Relaxed structures: Fm-3m Th(111) on Pm-3m YbIn(111)

7 cells of Th(111) on 3 of YbIn(111), with [2-31] along [1-21]; the film is strained by −2.5% and −2.5% in the plane and +1.4% along its normal. The learned potential PET-MAD placed the film on the substrate, for up to three pairs of terminations. DFT then relaxed up to 6 Å on each side of the interface, with the rest of the substrate held and the rest of the film rigid, and the same atoms of each slab alone.

The interface (In18Th28Yb18), relaxed in r2SCAN+rVV10:
64
Lattice="0 9.1633 0 -7.9357 -4.5817 0 0 0 38.4" pbc="T T F"
Yb -5.295 0.003 7.557
Yb -0.005 0.003 7.557
Yb -2.65 4.585 7.557
In -2.646 -1.521 8.684
In -5.291 3.061 8.684
In -0.001 3.061 8.684
Yb -5.291 -3.053 9.777
Yb -2.646 1.528 9.777
Yb -0.001 6.11 9.777
In -5.29 0.003 10.858
In 0 0.003 10.858
In -2.645 4.584 10.858
Yb -2.646 -1.528 12.019
Yb -5.291 3.054 12.019
Yb -0.001 3.054 12.019
In -5.29 -3.054 13.134
In -2.645 1.527 13.134
In 0 6.109 13.134
Yb -5.29 0 14.214
Yb 0 0 14.214
Yb -2.645 4.582 14.214
In -0.108 3.053 15.343
In -5.236 3.136 15.361
In -2.604 7.546 15.351
Yb -2.707 1.392 16.349
Yb -7.796 1.536 16.343
Yb -5.378 -2.936 16.362
In -2.655 4.561 17.179
In -0.001 9.154 17.676
In -5.286 0.006 17.953
Yb -2.556 7.186 18.737
Yb -0.404 3.189 18.752
Yb -4.944 3.342 18.789
In -2.758 1.077 19.435
In -7.516 1.641 19.434
In -5.585 -2.721 19.465
Th -7.934 -4.57 21.305
Th -3.523 -0.783 22.046
Th -6.887 -1.2 22.125
Th -5.61 1.952 22.104
Th -2.259 2.702 22.14
Th -1.23 5.885 22.145
Th -4.474 5.166 22.171
Th -6.501 -3.367 24.838
Th -1.858 0.579 24.801
Th -7.587 2.614 24.852
Th -5.306 -0.073 24.991
Th -4.175 3.196 25.062
Th -0.766 3.89 25.08
Th -3.053 6.501 25.058
Th -4.911 -2.023 27.845
Th -7.178 0.595 27.845
Th -3.777 1.249 27.845
Th -0.376 1.904 27.845
Th -6.044 3.867 27.845
Th -2.643 4.522 27.845
Th -1.51 7.795 27.845
Th -6.826 -1.361 30.62
Th -3.425 -0.706 30.62
Th -5.692 1.912 30.62
Th -2.291 2.567 30.62
Th -4.558 5.185 30.62
Th -1.157 5.839 30.62
Th -0.024 9.112 30.62

The strained slab of Fm-3m Th(111) alone (Th28), relaxed in r2SCAN+rVV10:
28
Lattice="0 9.1633 0 -7.9357 -4.5817 0 0 0 21.6" pbc="T T F"
Th -7.764 -2.184 6.405
Th -4.352 -1.531 6.4
Th -6.627 1.086 6.381
Th -3.228 1.739 6.386
Th -5.494 4.361 6.392
Th -2.085 5.015 6.405
Th -0.958 8.287 6.385
Th -6.441 -3.385 9.296
Th -5.317 -0.117 9.289
Th -1.912 0.544 9.292
Th -7.588 2.507 9.281
Th -4.17 3.162 9.291
Th -0.772 3.814 9.307
Th -3.04 6.435 9.302
Th -4.827 -1.968 12.252
Th -7.095 0.65 12.252
Th -3.694 1.305 12.252
Th -0.292 1.959 12.252
Th -5.961 3.923 12.252
Th -2.56 4.577 12.252
Th -1.426 7.85 12.252
Th -6.742 -1.305 15.027
Th -3.341 -0.65 15.027
Th -5.609 1.968 15.027
Th -2.208 2.622 15.027
Th -7.876 4.586 15.027
Th -4.475 5.24 15.027
Th -1.074 5.895 15.027

The interface (In18Th28Yb18), relaxed in r2SCAN+rVV10:
64
Lattice="0 9.1633 0 -7.9357 -4.5817 0 0 0 38.4" pbc="T T F"
In -7.934 -1.517 7.622
In -2.644 -1.517 7.622
In -5.289 3.064 7.622
Yb -5.288 -3.051 8.412
Yb -7.934 1.531 8.412
Yb -2.643 1.531 8.412
In -5.291 -0.001 9.232
In 0 -0.001 9.232
In -2.646 4.581 9.232
Yb -2.645 -1.526 10.764
Yb -5.29 3.055 10.764
Yb 0 3.055 10.764
In -5.288 -3.049 11.895
In -7.934 1.532 11.895
In -2.643 1.532 11.895
Yb -5.29 0 12.952
Yb 0 0 12.952
Yb -2.645 4.582 12.952
In -2.645 -1.527 14.032
In -5.29 3.054 14.032
In 0 3.054 14.032
Yb -5.279 6.102 15.021
Yb -7.92 1.52 15.234
Yb -2.624 1.523 15.251
In -5.26 -0.11 16.096
In -7.817 4.607 16.092
In -2.705 4.626 16.09
Yb -5.319 2.883 17.398
Yb -0.08 3.172 17.397
Yb -2.455 7.652 17.4
In -5.279 6.097 18.13
In -2.622 1.522 18.736
Yb -5.258 -0.166 19.166
Yb -7.79 4.643 19.159
Yb -2.761 4.645 19.153
In -7.909 1.515 19.354
Th -5.286 -3.01 21.534
Th -0.672 2.351 21.493
Th -4.308 2.82 21.502
Th -2.875 -0.553 21.566
Th -6.337 0.226 22.195
Th -7.566 3.543 22.189
Th -1.893 5.386 22.17
Th -2.629 1.532 24.499
Th -7.162 -3.636 24.762
Th -4.824 -1.143 24.784
Th -3.827 4.749 24.757
Th -5.99 2.177 24.916
Th -0.377 4.083 24.92
Th -1.522 7.444 24.909
Th -6.798 -1.752 27.706
Th -1.129 0.211 27.706
Th -4.53 0.866 27.706
Th -7.931 1.52 27.706
Th -2.263 3.484 27.706
Th -5.664 4.138 27.706
Th -3.397 6.756 27.706
Th -5.28 -3.035 30.481
Th -3.013 -0.417 30.481
Th -6.414 0.238 30.481
Th -0.746 2.201 30.481
Th -4.147 2.856 30.481
Th -7.548 3.51 30.481
Th -1.879 5.474 30.481
